Relaxed crystal structures

CrVMoO7 (P-1), relaxed in r2SCANh:
{"group": "P-1", "cell": {"a": 5.504, "b": 6.586, "c": 7.843, "alpha": 83.81, "beta": 90.29, "gamma": 78.3}, "sites": [["Cr", "2i", 0.1719, 0.3124, 0.0957], ["V", "2i", 0.3106, 0.7604, 0.1636], ["Mo", "2i", 0.2914, 0.7893, 0.6087], ["O", "2i", 0.0631, 0.6829, 0.7188], ["O", "2i", 0.1075, 0.6236, 0.0748], ["O", "2i", 0.2066, 0.0115, 0.1123], ["O", "2i", 0.2137, 0.0527, 0.5967], ["O", "2i", 0.3373, 0.7031, 0.392], ["O", "2i", 0.4126, 0.3085, 0.9166], ["O", "2i", 0.4336, 0.2914, 0.2661]]}
